Relaxed structures from a DFT study of Ga on As's site at the perfect screw dislocation in GaAs (F-43m)

They can include metastable forms and reference structures, such as a clean host or a free molecule. Learned potentials proposed many of the starting structures, and made any amorphous part.

The defect in the dipole's cell (As287Ga289, charge +2), relaxed in r2SCAN:
576
Lattice="21.2493 -19.6576 2.0034 20.655 19.6576 -2.0062 0 0 16.0337" pbc="T T T"
Ga 30.106 10.228 -0.973
As 13.831 9.371 -0.776
As 27.78 9.446 -0.764
Ga 13.833 6.912 -0.694
As 25.472 6.17 -0.569
Ga 16.149 10.189 -0.61
Ga 23.123 10.256 -0.575
As 16.144 12.646 -0.578
Ga 25.429 13.553 -0.599
As 18.508 6.128 -0.512
Ga 20.819 6.964 -0.493
As 20.808 9.42 -0.537
As 23.113 12.715 -0.512
Ga 18.457 13.478 -0.482
Ga 18.537 3.674 -0.364
As 18.438 15.933 -0.327
Ga 20.738 16.782 -0.299
Ga 40.736 0.404 0.025
As 20.666 19.232 -0.027
Ga 5.79 0.483 0.108
As 25.696 -3.655 0.382
Ga 14.113 -2.952 0.382
Ga 29.996 0.552 0.405
As 5.69 2.924 0.385
Ga 35.983 3.614 0.447
Ga 28.012 -2.812 0.461
As 33.68 2.739 0.63
Ga 8.004 3.7 0.619
As 11.846 -3.881 0.692
As 8.009 6.165 0.731
As 30.402 -6.94 0.826
Ga 11.806 -6.298 0.774
Ga 31.29 6.962 0.914
As 10.334 9.404 0.972
As 31.29 9.418 0.987
As 9.456 -6.972 1.118
Ga 10.328 6.944 1.058
Ga 32.714 -6.149 1.191
As 28.944 6.256 1.223
Ga 12.666 10.173 1.199
As 32.709 -3.681 1.293
As 12.724 2.791 1.326
Ga 28.959 3.837 1.309
Ga 26.619 10.27 1.284
As 15.011 6.105 1.36
Ga 24.306 6.992 1.443
As 17.318 9.386 1.414
As 24.297 9.449 1.413
As 26.616 12.734 1.357
Ga 14.981 13.449 1.422
Ga 7.039 -2.768 1.523
Ga 15.026 3.644 1.514
As 21.992 6.155 1.518
Ga 17.328 6.929 1.468
Ga 19.633 10.217 1.467
As 19.62 12.674 1.518
Ga 21.931 13.511 1.515
As 4.739 -3.642 1.582
Ga 35.035 -2.921 1.589
As 26.669 2.904 1.586
As 10.711 -0.565 1.659
As 19.709 2.854 1.676
Ga 22.012 3.699 1.662
As 21.897 15.966 1.68
As 34.917 -0.478 1.927
Ga 12.943 0.375 1.916
Ga 26.601 0.436 1.906
As 17.497 -0.447 2.02
As 24.334 -0.396 1.983
Ga 2.286 0.436 2.002
Ga 19.79 0.406 1.964
Ga 37.233 0.376 2.017
As 6.958 -0.332 2.093
As 20.015 -16.805 2.302
Ga 22.315 -15.952 2.311
As 22.19 -3.689 2.284
Ga 17.558 -2.9 2.274
Ga 24.491 -2.838 2.319
As 19.917 -6.985 2.444
Ga 22.226 -6.145 2.445
As 15.26 -3.747 2.404
As 37.179 2.816 2.399
Ga 4.536 3.731 2.406
As 22.289 -13.497 2.451
Ga 17.629 -12.741 2.5
Ga 24.598 -12.66 2.519
As 24.594 -10.2 2.548
Ga 19.932 -9.444 2.497
Ga 15.273 -6.202 2.543
As 15.314 -13.58 2.603
As 17.619 -10.282 2.55
As 26.908 -6.901 2.599
As 29.264 -3.62 2.594
Ga 10.608 -2.912 2.612
Ga 26.906 -9.357 2.677
As 9.175 3.016 2.72
Ga 12.965 -9.473 2.765
As 12.964 -7.024 2.776
Ga 29.238 -6.091 2.772
Ga 32.484 3.648 2.754
As 32.48 6.111 2.845
Ga 30.004 0.632 2.952
Ga 30.112 10.251 3.042
Ga 9.075 0.611 3.065
As 11.522 6.112 3.129
As 33.922 -7.039 3.183
Ga 8.287 -6.102 3.185
Ga 11.522 3.645 3.228
Ga 31.567 -2.91 3.336
As 30.133 3.032 3.278
Ga 13.839 6.921 3.33
Ga 27.781 7.016 3.278
As 13.83 9.381 3.257
As 27.783 9.469 3.269
As 8.311 -3.63 3.359
As 25.468 6.188 3.446
Ga 16.149 10.192 3.405
Ga 23.122 10.247 3.435
As 16.141 12.648 3.443
Ga 25.428 13.539 3.404
As 18.502 6.117 3.496
Ga 20.816 6.955 3.514
As 20.806 9.413 3.47
As 23.112 12.705 3.494
Ga 18.453 13.482 3.532
As 36.224 -3.756 3.57
Ga 3.543 -2.839 3.645
As 16.215 2.82 3.581
Ga 18.527 3.66 3.647
Ga 25.487 3.733 3.567
Ga 38.523 -2.907 3.697
As 23.183 2.89 3.686
As 18.421 15.937 3.691
Ga 20.723 16.787 3.718
As 27.895 -0.331 3.893
As 38.468 -0.455 3.957
As 3.389 -0.398 3.992
As 20.946 -0.421 3.993
Ga 16.261 0.379 3.967
Ga 23.218 0.441 3.962
Ga 40.755 0.401 4.006
As 20.642 19.237 4
As 13.934 -0.476 4.068
Ga 5.654 0.438 4.071
Ga 33.914 0.371 4.056
As 23.485 -16.772 4.293
Ga 18.832 -15.997 4.335
As 18.724 -3.724 4.29
Ga 21.021 -2.873 4.256
As 31.676 -0.566 4.291
Ga 18.753 -6.18 4.442
As 25.684 -3.637 4.381
Ga 14.072 -2.922 4.391
Ga 27.987 -2.769 4.433
As 5.711 2.908 4.396
As 18.806 -13.54 4.483
As 25.764 -13.472 4.53
Ga 21.116 -12.697 4.463
As 21.105 -10.239 4.503
Ga 23.418 -9.4 4.536
As 16.447 -7.018 4.532
As 23.406 -6.94 4.473
Ga 35.995 3.635 4.464
Ga 16.455 -9.474 4.571
Ga 25.719 -6.099 4.557
As 33.692 2.784 4.647
Ga 14.149 -12.758 4.65
Ga 28.075 -12.652 4.697
As 14.145 -10.307 4.719
As 28.075 -10.2 4.701
As 11.739 -3.658 4.68
Ga 7.998 3.835 4.679
As 30.408 -6.967 4.835
Ga 11.756 -6.144 4.776
As 7.988 6.258 4.754
Ga 30.4 -9.421 4.925
Ga 31.287 6.942 4.913
As 10.337 9.415 4.981
As 31.287 9.402 4.989
As 9.448 -6.943 5.137
Ga 10.333 6.958 5.064
Ga 32.761 -6.299 5.176
As 32.805 -3.886 5.25
As 28.961 6.176 5.245
Ga 12.661 10.19 5.241
Ga 26.608 10.277 5.305
As 12.718 2.74 5.366
Ga 28.955 3.718 5.354
As 15.009 6.081 5.374
As 17.321 9.378 5.422
As 24.292 9.446 5.428
As 26.6 12.733 5.376
Ga 14.974 13.451 5.446
Ga 7.059 -2.811 5.497
Ga 15.024 3.616 5.536
As 21.988 6.156 5.53
Ga 17.325 6.919 5.478
Ga 24.3 6.989 5.46
Ga 19.636 10.215 5.475
As 19.629 12.673 5.525
Ga 21.941 13.514 5.522
As 4.747 -3.661 5.583
Ga 35.073 -2.958 5.589
As 26.642 2.926 5.589
Ga 9.039 0.559 5.671
As 19.712 2.854 5.685
Ga 22.016 3.702 5.672
As 21.912 15.973 5.681
Ga 26.701 0.484 5.849
As 35.146 -0.508 5.936
As 17.496 -0.455 5.972
As 6.832 -0.389 6.023
As 24.409 -0.382 5.978
Ga 19.779 0.404 5.951
Ga 37.387 0.374 6.023
Ga 12.846 0.333 6.133
Ga 2.28 0.435 6.05
As 20.014 -16.809 6.304
Ga 22.313 -15.962 6.314
As 22.187 -3.683 6.294
Ga 17.553 -2.905 6.27
Ga 24.483 -2.828 6.321
As 15.255 -3.756 6.385
As 37.202 2.809 6.398
Ga 4.533 3.728 6.389
As 22.289 -13.505 6.457
Ga 17.632 -12.734 6.511
Ga 24.598 -12.665 6.528
Ga 19.933 -9.439 6.508
As 19.919 -6.981 6.457
Ga 15.272 -6.212 6.538
Ga 22.228 -6.141 6.454
As 15.32 -13.566 6.62
As 17.622 -10.276 6.563
As 24.587 -10.209 6.555
As 26.892 -6.931 6.597
As 29.21 -3.657 6.56
Ga 12.96 -9.48 6.739
Ga 26.904 -9.389 6.677
As 12.955 -7.025 6.723
As 9.17 2.874 6.653
Ga 29.21 -6.115 6.762
Ga 10.606 -3.012 6.826
Ga 32.457 3.635 6.777
As 31.687 -0.623 6.854
As 32.463 6.1 6.855
Ga 30.107 10.23 7.049
Ga 31.553 -3.043 7.13
As 10.692 -0.586 7.083
As 11.506 6.109 7.133
As 33.906 -7.016 7.249
Ga 8.266 -6.108 7.209
Ga 11.478 3.646 7.204
As 30.136 2.871 7.317
Ga 13.835 6.902 7.337
Ga 27.786 6.995 7.273
As 13.837 9.36 7.265
As 27.781 9.448 7.273
As 8.268 -3.649 7.402
Ga 16.153 10.184 7.414
Ga 23.124 10.256 7.446
As 16.151 12.64 7.45
Ga 25.43 13.553 7.422
As 18.509 6.126 7.507
As 25.471 6.177 7.459
Ga 20.821 6.963 7.527
As 20.81 9.42 7.482
As 23.114 12.716 7.507
Ga 18.461 13.477 7.538
As 36.198 -3.755 7.615
Ga 3.561 -2.83 7.646
As 16.239 2.821 7.599
Ga 25.495 3.723 7.607
Ga 38.502 -2.909 7.722
As 23.186 2.887 7.7
Ga 18.538 3.673 7.656
As 18.437 15.931 7.692
Ga 20.737 16.782 7.718
As 27.748 -0.407 7.932
Ga 33.826 0.323 7.866
As 38.453 -0.462 8.027
As 3.489 -0.384 8.006
As 20.937 -0.416 7.998
Ga 16.423 0.384 7.973
Ga 23.236 0.436 7.953
Ga 40.732 0.398 8.044
As 20.664 19.233 7.992
As 14.183 -0.5 8.056
Ga 5.791 0.483 8.126
Ga 29.971 0.521 8.124
As 23.478 -16.77 8.305
Ga 18.842 -15.991 8.343
As 18.715 -3.717 8.299
Ga 21.016 -2.869 8.266
As 25.652 -3.669 8.377
Ga 14.115 -2.952 8.401
Ga 27.953 -2.836 8.436
As 5.691 2.925 8.403
As 18.81 -13.538 8.49
As 25.765 -13.472 8.541
Ga 21.118 -12.7 8.469
As 21.104 -10.244 8.511
Ga 23.415 -9.409 8.544
As 16.434 -7.013 8.542
As 23.396 -6.953 8.481
Ga 18.745 -6.176 8.451
Ga 35.989 3.607 8.455
Ga 16.444 -9.472 8.58
Ga 25.707 -6.124 8.559
As 33.682 2.729 8.623
Ga 8.005 3.701 8.636
Ga 14.134 -12.749 8.661
Ga 28.072 -12.632 8.741
As 14.123 -10.285 8.727
As 28.073 -10.182 8.726
As 11.847 -3.881 8.711
As 8.01 6.169 8.748
As 30.394 -6.949 8.832
Ga 11.807 -6.297 8.793
Ga 30.406 -9.413 8.935
Ga 31.296 6.947 8.928
As 10.333 9.414 8.99
As 31.29 9.406 9.002
As 9.456 -6.971 9.137
Ga 10.329 6.949 9.076
Ga 32.697 -6.14 9.192
Ga 12.657 10.2 9.221
As 32.663 -3.651 9.285
As 12.724 2.79 9.345
Ga 29.002 3.756 9.347
As 28.966 6.196 9.255
Ga 26.618 10.271 9.312
As 15.014 6.1 9.384
As 17.322 9.383 9.435
As 24.297 9.45 9.435
As 26.615 12.736 9.38
Ga 14.98 13.467 9.437
Ga 7.04 -2.767 9.541
Ga 15.026 3.64 9.535
As 21.992 6.154 9.539
Ga 17.329 6.926 9.487
Ga 24.305 6.992 9.469
Ga 19.635 10.217 9.486
As 19.623 12.673 9.538
Ga 21.933 13.512 9.534
As 4.74 -3.641 9.601
Ga 35.007 -2.908 9.609
As 26.684 2.898 9.607
As 10.71 -0.565 9.678
As 19.712 2.852 9.697
Ga 22.016 3.698 9.686
As 21.899 15.967 9.696
Ga 12.941 0.374 9.935
Ga 26.644 0.438 9.926
As 34.879 -0.469 9.95
As 17.5 -0.449 10.042
As 24.368 -0.4 10.011
Ga 2.285 0.437 10.021
Ga 19.793 0.404 9.991
Ga 37.211 0.37 10.029
As 6.959 -0.33 10.111
As 20.011 -16.809 10.318
Ga 22.312 -15.957 10.328
As 22.188 -3.69 10.302
Ga 17.562 -2.903 10.294
Ga 24.491 -2.846 10.34
As 15.262 -3.75 10.422
As 37.172 2.813 10.416
Ga 4.538 3.734 10.424
As 22.284 -13.502 10.467
Ga 17.626 -12.745 10.516
Ga 24.594 -12.669 10.536
Ga 19.93 -9.446 10.514
As 19.916 -6.987 10.462
Ga 22.225 -6.147 10.463
As 15.312 -13.586 10.616
As 17.617 -10.285 10.567
As 24.584 -10.21 10.565
As 26.88 -6.923 10.611
Ga 15.274 -6.206 10.56
As 29.132 -3.68 10.555
Ga 10.608 -2.912 10.63
Ga 26.895 -9.376 10.692
Ga 30.061 0.409 10.681
As 9.176 3.019 10.737
Ga 12.965 -9.48 10.782
As 12.964 -7.029 10.793
Ga 29.207 -6.14 10.776
Ga 32.497 3.623 10.762
As 32.478 6.09 10.859
Ga 9.076 0.613 11.084
As 11.521 6.117 11.146
Ga 30.112 10.242 11.058
As 33.91 -6.995 11.196
Ga 8.287 -6.102 11.205
Ga 31.345 -2.804 11.186
Ga 11.522 3.648 11.245
As 30.199 2.823 11.297
Ga 13.836 6.931 11.345
Ga 27.795 6.985 11.297
As 13.827 9.396 11.268
As 27.788 9.447 11.285
As 8.311 -3.629 11.378
Ga 16.149 10.2 11.419
Ga 25.425 13.544 11.421
As 18.502 6.115 11.514
As 25.474 6.178 11.464
Ga 20.813 6.956 11.532
As 20.806 9.413 11.488
Ga 23.12 10.249 11.454
As 16.139 12.656 11.456
As 23.112 12.706 11.512
Ga 18.452 13.487 11.547
As 36.214 -3.739 11.586
As 16.215 2.815 11.598
Ga 25.5 3.723 11.592
Ga 38.518 -2.9 11.711
Ga 3.543 -2.835 11.662
As 23.193 2.884 11.706
Ga 18.526 3.658 11.664
As 18.423 15.942 11.702
Ga 20.725 16.79 11.732
As 27.977 -0.373 11.913
As 3.389 -0.394 12.009
As 20.966 -0.422 12.015
As 38.452 -0.45 11.975
Ga 16.258 0.375 11.985
Ga 23.248 0.435 11.991
Ga 40.745 0.402 12.021
As 20.639 19.24 12.014
As 13.931 -0.479 12.085
Ga 5.655 0.442 12.089
Ga 33.851 0.435 12.093
As 23.485 -16.77 12.31
As 18.731 -3.724 12.311
Ga 21.03 -2.874 12.281
Ga 18.827 -16.001 12.35
As 25.669 -3.651 12.408
Ga 14.071 -2.925 12.408
As 5.713 2.912 12.413
As 18.803 -13.543 12.5
As 25.767 -13.468 12.547
Ga 21.114 -12.7 12.479
As 21.102 -10.241 12.521
As 16.447 -7.021 12.549
As 23.401 -6.945 12.492
Ga 18.755 -6.181 12.461
Ga 27.973 -2.808 12.466
Ga 36.013 3.655 12.487
Ga 16.454 -9.477 12.588
Ga 23.415 -9.404 12.554
Ga 25.715 -6.111 12.58
Ga 31.722 -0.625 12.551
Ga 14.149 -12.769 12.668
Ga 28.08 -12.644 12.715
As 14.143 -10.315 12.735
As 28.08 -10.187 12.718
As 11.739 -3.662 12.697
As 33.707 2.834 12.689
Ga 7.999 3.841 12.696
As 30.402 -6.935 12.848
Ga 11.755 -6.149 12.793
As 7.99 6.265 12.771
Ga 30.407 -9.4 12.943
Ga 31.289 6.927 12.929
As 10.336 9.432 12.997
As 31.287 9.391 13.004
Ga 32.734 -6.169 13.148
Ga 10.335 6.97 13.08
As 9.448 -6.95 13.153
As 32.764 -3.688 13.216
As 28.98 6.111 13.245
Ga 12.653 10.236 13.233
Ga 26.607 10.277 13.31
As 12.717 2.739 13.381
Ga 28.997 3.63 13.371
As 15.008 6.082 13.385
As 17.319 9.381 13.436
As 24.292 9.443 13.441
As 26.599 12.733 13.387
Ga 7.058 -2.81 13.514
Ga 15.022 3.616 13.549
As 21.986 6.154 13.544
Ga 17.324 6.921 13.493
Ga 24.299 6.985 13.474
Ga 19.634 10.217 13.491
As 19.626 12.675 13.539
Ga 14.97 13.473 13.451
Ga 21.939 13.516 13.538
As 4.746 -3.658 13.599
Ga 35.079 -2.896 13.599
As 26.661 2.906 13.607
Ga 9.039 0.561 13.689
As 19.71 2.852 13.699
Ga 22.014 3.7 13.686
As 21.911 15.974 13.696
Ga 26.778 0.471 13.894
As 17.496 -0.457 13.986
As 35.129 -0.459 13.967
As 6.832 -0.387 14.04
As 24.46 -0.385 14
Ga 19.778 0.402 13.963
Ga 37.379 0.39 14.045
Ga 12.844 0.332 14.149
Ga 2.277 0.439 14.065
As 20.01 -16.808 14.321
Ga 22.312 -15.959 14.33
As 22.201 -3.68 14.32
Ga 17.552 -2.907 14.287
As 15.255 -3.759 14.402
Ga 24.503 -2.83 14.362
As 37.207 2.821 14.424
Ga 4.533 3.732 14.406
As 22.29 -13.503 14.473
Ga 17.64 -12.723 14.528
Ga 24.6 -12.662 14.545
Ga 19.938 -9.433 14.526
As 19.924 -6.976 14.476
Ga 22.234 -6.138 14.476
As 15.329 -13.552 14.642
As 17.626 -10.268 14.581
As 24.59 -10.206 14.572
As 26.897 -6.925 14.62
Ga 15.271 -6.214 14.555
As 29.231 -3.645 14.593
Ga 26.907 -9.383 14.697
As 12.954 -7.03 14.74
As 9.17 2.876 14.669
Ga 12.959 -9.486 14.755
Ga 29.214 -6.1 14.792
Ga 10.604 -3.013 14.842
Ga 32.442 3.65 14.829
As 32.464 6.112 14.882
As 10.691 -0.587 15.1
As 31.643 -0.566 15.074
As 11.506 6.112 15.146
As 33.888 -6.949 15.23
Ga 8.265 -6.11 15.224
Ga 31.567 -2.976 15.215
Ga 11.478 3.648 15.218
Ga 27.786 6.992 15.257
As 8.267 -3.651 15.417
As 30.136 2.854 15.388
As 36.208 -3.734 15.614
As 16.238 2.822 15.612
Ga 25.493 3.715 15.621
Ga 38.512 -2.9 15.734
Ga 3.559 -2.828 15.662
As 23.182 2.885 15.708
Ga 33.797 0.323 15.926
As 38.457 -0.455 16.043
As 3.488 -0.383 16.02
As 20.936 -0.417 16.003
As 27.798 -0.389 16.002
Ga 16.421 0.385 15.985
Ga 23.236 0.434 15.954
As 14.182 -0.501 16.07
As 23.477 -16.767 16.321
As 18.714 -3.716 16.316
Ga 21.015 -2.868 16.284
Ga 18.847 -15.983 16.362
As 18.815 -13.532 16.508
Ga 21.123 -12.694 16.486
As 21.11 -10.238 16.528
As 23.408 -6.945 16.501
Ga 18.745 -6.174 16.469
As 25.766 -13.469 16.558
Ga 16.446 -9.469 16.598
Ga 23.421 -9.401 16.563
As 16.435 -7.011 16.56
Ga 25.721 -6.11 16.586
Ga 14.136 -12.742 16.683
As 14.125 -10.28 16.746
As 28.076 -10.178 16.745
Ga 28.072 -12.627 16.759
Ga 30.406 -9.403 16.958
